Relaxed structures from a DFT study of a free-standing (100) film of 6 cation layers cut from rutile (P42/mnm) TiO2; 2×2 cell, with 2 × (O added as a peroxide) on each face per 54 Å² cell

They can include metastable forms, forms that only their symmetry keeps from distorting, and reference structures, such as a clean host or a free molecule. Many lattices were held, and may come from another functional. Learned potentials proposed many of the starting structures, and made any amorphous part.

A film (52 O and 24 Ti atoms), relaxed in r2SCAN+rVV10:
76
Lattice="5.9013 0 0 0 9.1678 0 0 0 28.3" pbc="T T F"
O 1.474 0.179 6.976
O 4.425 0.179 6.976
O 1.474 3.935 7.452
O 4.424 3.935 7.452
O 1.474 8.051 7.628
O 4.425 8.051 7.628
Ti 2.95 0.024 8.394
Ti 5.9 0.024 8.394
Ti 2.949 4.449 8.419
Ti 5.899 4.449 8.419
O 1.473 5.645 9.194
O 4.424 5.645 9.194
O 1.474 0.966 9.311
O 4.424 0.966 9.311
O 2.949 3.221 9.784
O 5.899 3.221 9.784
O 2.949 7.888 9.834
O 5.899 7.888 9.834
Ti 1.474 6.858 10.602
Ti 4.425 6.858 10.602
Ti 1.474 2.273 10.755
Ti 4.425 2.273 10.755
O 2.949 1.432 11.597
O 5.899 1.432 11.597
O 2.948 6.012 11.55
O 5.899 6.012 11.55
O 1.472 3.728 12.08
O 4.423 3.729 12.08
O 1.473 8.3 12.125
O 4.424 8.3 12.125
Ti 0 4.633 12.994
Ti 2.95 4.635 12.997
Ti 2.949 9.103 13
Ti 5.899 9.103 12.999
O 1.473 0.936 13.873
O 4.424 0.936 13.873
O 1.473 5.549 13.88
O 4.423 5.549 13.88
O 2.948 3.261 14.372
O 5.898 3.261 14.372
O 2.948 7.812 14.422
O 5.899 7.812 14.422
Ti 1.47 2.259 15.221
Ti 4.421 2.26 15.22
Ti 1.47 6.9 15.334
Ti 4.421 6.901 15.334
O 2.948 1.457 16.141
O 5.898 1.457 16.141
O 2.948 6.007 16.208
O 5.898 6.007 16.208
O 1.473 3.731 16.707
O 4.423 3.731 16.707
O 1.472 8.315 16.698
O 4.423 8.315 16.698
Ti 2.948 0.03 17.631
Ti 5.898 0.03 17.631
Ti 2.948 4.535 17.562
Ti 5.899 4.535 17.562
O 1.472 1.031 18.428
O 4.423 1.031 18.428
O 1.473 5.515 18.512
O 4.423 5.515 18.511
O 2.948 3.252 19.009
O 5.898 3.252 19.009
O 2.948 7.965 19.032
O 5.898 7.965 19.032
Ti 1.472 6.789 19.837
Ti 4.423 6.789 19.837
Ti 1.473 2.286 19.905
Ti 4.423 2.286 19.905
O 2.948 1.128 20.644
O 5.899 1.128 20.644
O 2.948 6.302 20.819
O 5.898 6.302 20.819
O 2.948 2.411 21.324
O 5.899 2.411 21.324

A film (52 O and 24 Ti atoms), relaxed in r2SCAN+rVV10:
76
Lattice="5.9013 0 0 0 9.1678 0 0 0 28.3" pbc="T T F"
O 4.426 0.133 7.005
O 1.476 4.64 6.983
O 4.427 3.963 7.42
O 1.476 8.609 7.424
O 1.476 3.362 7.667
O 4.426 8.006 7.658
Ti 2.97 4.496 8.397
Ti 5.883 4.496 8.397
Ti 0.021 9.12 8.416
Ti 2.931 9.12 8.416
O 4.426 5.596 9.225
O 1.476 1.028 9.271
O 4.427 1.013 9.31
O 1.476 5.579 9.263
O 2.97 3.275 9.82
O 5.883 3.276 9.82
O 0.02 7.852 9.801
O 2.931 7.853 9.802
Ti 1.476 6.819 10.643
Ti 1.477 2.301 10.726
Ti 4.427 2.266 10.683
Ti 4.427 6.845 10.68
O 0.014 1.443 11.596
O 2.938 1.443 11.596
O 2.965 6.027 11.567
O 5.888 6.027 11.567
O 4.426 3.742 12.127
O 1.476 3.752 12.1
O 1.476 8.301 12.114
O 4.427 8.314 12.09
Ti 2.961 4.587 13.035
Ti 5.893 4.583 13.03
Ti 0.007 9.138 12.981
Ti 2.945 9.138 12.982
O 1.476 0.938 13.874
O 4.427 0.941 13.868
O 1.475 5.557 13.898
O 4.426 5.553 13.903
O 0.005 3.248 14.394
O 2.947 3.248 14.394
O 2.954 7.83 14.414
O 5.898 7.83 14.414
Ti 1.476 2.243 15.256
Ti 4.426 2.235 15.25
Ti 1.475 6.895 15.306
Ti 4.426 6.915 15.318
O 2.953 1.443 16.152
O 5.9 1.444 16.152
O 0.001 6.017 16.208
O 2.95 6.017 16.208
O 1.476 3.729 16.699
O 4.426 3.731 16.697
O 1.475 8.313 16.717
O 4.426 8.31 16.718
Ti 2.952 4.546 17.551
Ti 5.901 4.546 17.551
Ti 0.002 0.003 17.658
Ti 2.947 0.002 17.657
O 1.475 1.022 18.441
O 4.426 1.021 18.441
O 1.475 5.514 18.509
O 4.426 5.514 18.508
O 0 3.253 18.993
O 2.951 3.253 18.993
O 0 7.951 19.063
O 2.951 7.95 19.063
Ti 1.475 2.298 19.901
Ti 4.426 2.296 19.898
Ti 1.475 6.764 19.853
Ti 4.426 6.765 19.854
O 0.001 1.148 20.652
O 2.95 1.148 20.652
O 0 6.264 20.828
O 2.951 6.264 20.828
O 0 2.438 21.317
O 2.951 2.438 21.317

A film (52 O and 24 Ti atoms), relaxed in r2SCAN+rVV10:
76
Lattice="5.9013 0 0 0 9.1678 0 0 0 28.3" pbc="T T F"
O 1.482 0.107 7
O 4.432 4.69 7
O 1.482 4.006 7.429
O 4.433 8.59 7.429
O 4.433 3.404 7.669
O 1.482 7.988 7.669
Ti 0.026 4.528 8.414
Ti 2.938 4.529 8.413
Ti 2.977 9.113 8.412
Ti 5.889 9.112 8.414
O 1.482 1.018 9.292
O 4.433 1.034 9.254
O 1.482 5.618 9.254
O 4.433 5.602 9.292
O 0.026 3.287 9.817
O 2.938 3.287 9.818
O 2.977 7.87 9.817
O 5.889 7.871 9.818
Ti 1.483 2.263 10.669
Ti 4.431 2.292 10.709
Ti 4.432 6.847 10.669
Ti 1.484 6.875 10.709
O 2.971 1.46 11.588
O 5.895 1.459 11.589
O 0.02 6.043 11.589
O 2.944 6.044 11.588
O 1.482 3.746 12.127
O 4.433 3.758 12.102
O 1.482 8.342 12.102
O 4.433 8.33 12.127
Ti 0.014 4.58 13.007
Ti 2.951 4.578 13.023
Ti -0.001 9.163 13.007
Ti 2.964 9.162 13.024
O 1.482 0.975 13.89
O 4.434 0.971 13.896
O 1.482 5.555 13.896
O 4.433 5.559 13.89
O 0.003 3.264 14.409
O 2.962 3.266 14.41
O 0.011 7.848 14.409
O 2.954 7.85 14.411
Ti 1.478 2.283 15.282
Ti 4.44 2.291 15.293
Ti 1.476 6.876 15.293
Ti 4.439 6.866 15.283
O 0.009 1.464 16.19
O 2.956 1.455 16.185
O 0.006 6.048 16.19
O 2.959 6.039 16.185
O 4.432 3.749 16.716
O 1.484 3.752 16.714
O 1.484 8.333 16.716
O 4.432 8.336 16.714
Ti 0.009 4.559 17.636
Ti 2.957 4.581 17.591
Ti 0.006 9.143 17.636
Ti 2.96 9.165 17.591
O 1.504 0.995 18.484
O 4.412 0.996 18.484
O 1.504 5.58 18.484
O 4.412 5.58 18.484
O 0.008 3.318 19.01
O 0.007 7.902 19.01
O 2.958 3.321 19.053
O 2.958 7.905 19.053
Ti 1.503 2.236 19.889
Ti 4.412 2.237 19.89
Ti 1.504 6.821 19.891
Ti 4.413 6.82 19.889
O 0.007 1.11 20.628
O 0.008 5.694 20.628
O 2.958 1.71 20.875
O 2.958 6.294 20.875
O 0.007 2.396 21.3
O 0.008 6.98 21.3
